Relaxed point defects in TlKAl2As4S10 (P1)

Each is one defect in a periodic cell, named by the atoms that it adds and removes. Nearby atoms may have rearranged, and its site needn't be the most stable one. Unless it was free, the lattice is the bulk crystal's, which may come from another functional.

Ge in place of one As atom (Al6As11GeK3S30Tl3, charge -1), relaxed in r2SCAN:
54
Lattice="-0.574 -7.255 6.0639 11.7116 -0.0961 -0.0106 -4.4528 5.0488 12.1617" pbc="T T T"
Ge 2.595 0.37 2.914
As 8.492 0.561 2.928
S 0.277 0.425 3.428
S 6.29 0.452 3.44
Al 6.572 -4.029 3.697
Al 0.728 -3.941 3.717
S 4.405 -4.392 4.235
S 10.26 -4.345 4.236
S 1.451 -2.61 5.387
S 7.227 -2.647 5.373
K 4.187 -0.842 5.904
Tl 9.949 -0.533 6.043
K 5.101 -7.156 6.208
Tl 10.965 -7.036 6.345
S 1.976 -5.765 6.868
S 7.882 -5.719 6.922
S 0.924 0.78 6.907
S 6.797 0.771 6.918
As 1.573 -3.62 7.429
As 7.355 -3.542 7.441
As 0.433 2.966 7.458
As 6.281 2.953 7.452
S 5.126 -3.636 7.844
S -0.666 -3.572 7.864
S -1.799 2.941 7.857
S 4.052 2.884 7.865
As 0.884 -0.237 8.957
As 6.808 -0.225 8.967
S -1.308 -0.259 9.509
S 4.609 -0.316 9.489
Al 4.844 -4.756 9.799
Al -0.937 -4.733 9.782
Al 3.79 1.746 9.793
Al -2.038 1.843 9.811
S 2.728 -5.115 10.342
S 8.568 -4.994 10.308
S 1.629 1.366 10.342
S 7.487 1.448 10.318
S -0.23 -3.367 11.478
S 5.626 -3.396 11.461
S 4.446 3.122 11.462
S -1.327 3.192 11.491
K 2.653 -1.873 11.862
Tl 8.15 -1.18 12.32
S 5.056 0.03 12.997
S -0.758 0.086 12.964
As 4.561 2.219 13.517
As -1.286 2.269 13.55
S -3.524 2.157 13.882
S 2.338 2.177 13.94
As -0.783 -0.946 14.994
As 5.108 -0.965 15.058
S -2.977 -0.992 15.548
S 2.921 -1.05 15.596

Ge in place of one As atom (Al6As11GeK3S30Tl3, charge +1), loosely relaxed in r2SCAN:
54
Lattice="-0.574 -7.255 6.0639 11.7116 -0.0961 -0.0106 -4.4528 5.0488 12.1617" pbc="T T T"
As 8.397 0.493 2.945
As 2.598 0.633 2.94
S 6.215 0.431 3.423
Al 6.595 -3.95 3.511
S 0.405 0.527 3.481
Al 0.684 -3.838 3.767
S 4.501 -4.327 4.296
S 10.213 -4.283 4.254
S 7.155 -2.62 5.308
S 1.445 -2.519 5.449
Tl -0.53 -6.956 6.206
K 3.981 -0.536 6.236
Tl 9.882 -0.49 6.293
S 7.8 -5.879 6.845
Ge 6.596 -4.089 6.768
S 0.891 0.879 6.941
S 2.113 -5.597 6.971
S 6.832 0.763 6.968
As 1.447 -3.45 7.499
As 0.357 3.055 7.471
As 6.288 2.919 7.567
S -0.789 -3.596 7.794
S 4.049 2.806 7.884
S -1.867 2.952 7.867
S 5.142 -3.379 8.138
As 6.87 -0.296 8.995
As 0.914 -0.178 8.969
S 4.67 -0.381 9.549
S -1.253 -0.229 9.571
Al -0.983 -4.65 9.78
Al 3.874 1.688 9.828
Al -2.049 1.856 9.84
Al 4.925 -4.773 9.963
S 8.527 -5.047 10.247
S 2.742 -5.037 10.437
S 1.709 1.351 10.411
S 7.515 1.356 10.376
S 4.655 3.109 11.4
S -0.31 -3.288 11.478
S -1.352 3.226 11.512
K 1.628 4.489 11.529
S 5.647 -3.391 11.584
K 2.564 -1.681 12.07
Tl 8.235 -1.303 12.32
S 5.166 0.057 12.981
S -0.745 0.135 13.083
As 4.71 2.247 13.475
As -1.286 2.332 13.584
S 2.451 2.28 13.818
S -3.515 2.271 13.948
As 5.15 -0.91 15.044
As -0.817 -0.892 15.109
S 2.925 -0.981 15.483
S -2.996 -0.888 15.673

Ge in place of one As atom (Al6As11GeK3S30Tl3, atomic moments summing to 0.6 μB), loosely relaxed in r2SCAN:
54
Lattice="-0.574 -7.255 6.0639 11.7116 -0.0961 -0.0106 -4.4528 5.0488 12.1617" pbc="T T T"
As 2.532 0.521 2.898
As 8.457 0.493 2.944
S 6.246 0.437 3.411
S 0.336 0.478 3.436
Al 6.575 -3.988 3.657
Al 0.742 -3.913 3.749
S 4.418 -4.38 4.237
S 10.271 -4.309 4.255
S 7.21 -2.585 5.31
S 1.476 -2.585 5.439
K 4.242 -0.889 5.962
Tl 10.981 -7.04 6.178
Tl 9.805 -0.492 6.23
S 7.949 -5.81 6.944
S 2.025 -5.702 6.923
S 0.879 0.814 6.89
S 6.783 0.808 6.929
Ge 7.195 -3.673 7.273
As 1.5 -3.527 7.485
As 0.404 2.992 7.457
As 6.228 2.981 7.462
S -0.738 -3.584 7.824
S 3.998 2.882 7.83
S 5.048 -3.586 7.898
S -1.827 2.961 7.853
As 0.873 -0.213 8.931
As 6.801 -0.209 8.971
S 4.61 -0.305 9.506
S -1.314 -0.248 9.512
Al 4.85 -4.766 9.808
Al -0.973 -4.669 9.792
Al 3.78 1.757 9.769
Al -2.051 1.856 9.81
S 8.558 -5.053 10.315
S 1.621 1.374 10.33
S 7.486 1.444 10.344
S 2.699 -5.162 10.383
S 4.454 3.153 11.423
S 5.542 -3.38 11.461
S -0.241 -3.327 11.472
S -1.319 3.19 11.495
K 2.514 -1.581 12.1
K 1.392 4.982 12.127
Tl 8.133 -1.222 12.316
S -0.781 0.072 12.976
S 5.119 0.088 12.994
As -1.247 2.254 13.543
As 4.555 2.267 13.487
S -3.476 2.223 13.946
S 2.324 2.151 13.858
As -0.788 -0.942 15.028
As 5.142 -0.915 15.044
S -2.975 -0.968 15.605
S 2.949 -1.003 15.578

Ge in place of one As atom (Al6As11GeK3S30Tl3, charge +2, atomic moments summing to 0.7 μB), loosely relaxed in r2SCAN:
54
Lattice="-0.574 -7.255 6.0639 11.7116 -0.0961 -0.0106 -4.4528 5.0488 12.1617" pbc="T T T"
As 2.538 0.729 2.88
Ge 7.696 -0.581 3.322
S 0.361 0.588 3.386
Al 0.691 -3.83 3.615
S 5.603 0.131 3.556
Al 6.578 -3.944 3.822
S 10.233 -4.273 4.172
S 4.389 -4.146 4.235
S 1.34 -2.467 5.309
S 7.41 -2.775 5.571
Tl -1.581 -0.589 6.044
K 3.88 -0.604 6.259
S 2.004 -5.569 6.855
S 6.825 0.668 6.891
S 0.921 0.967 6.895
As 1.415 -3.391 7.364
As 6.352 2.848 7.453
As 7.281 -3.665 7.612
S -0.807 -3.496 7.728
S -1.937 2.943 7.75
S 5.12 -3.975 7.813
S 4.119 2.809 7.827
S 8.245 -6.068 8.097
As 6.838 -0.348 8.922
As 0.951 -0.076 8.943
S 4.653 -0.397 9.512
S -1.223 -0.205 9.486
Al -0.95 -4.563 9.702
Al -2.072 1.857 9.724
Al 3.884 1.705 9.772
Al 4.809 -4.869 9.904
S 8.54 -5.204 9.962
S 2.597 -4.861 10.305
S 7.5 1.299 10.301
S 1.722 1.469 10.378
S 5.719 -3.511 11.442
S -0.448 -3.196 11.425
S 4.611 3.12 11.419
S -1.391 3.278 11.371
K 2.529 -1.82 11.926
Tl -3.383 -1.223 12.239
S 5.004 0.024 12.955
S -0.713 0.235 12.951
As 4.96 2.207 13.408
As -1.308 2.4 13.448
As -0.296 -4.143 13.476
S -3.54 2.301 13.809
S 2.661 2.532 14.189
As -0.732 -0.745 15.015
As 5.079 -0.918 15.061
S -2.938 -0.857 15.526
S 2.861 -0.95 15.572
K 0.734 -2.176 18.063
Tl -4.887 -2.115 18.095
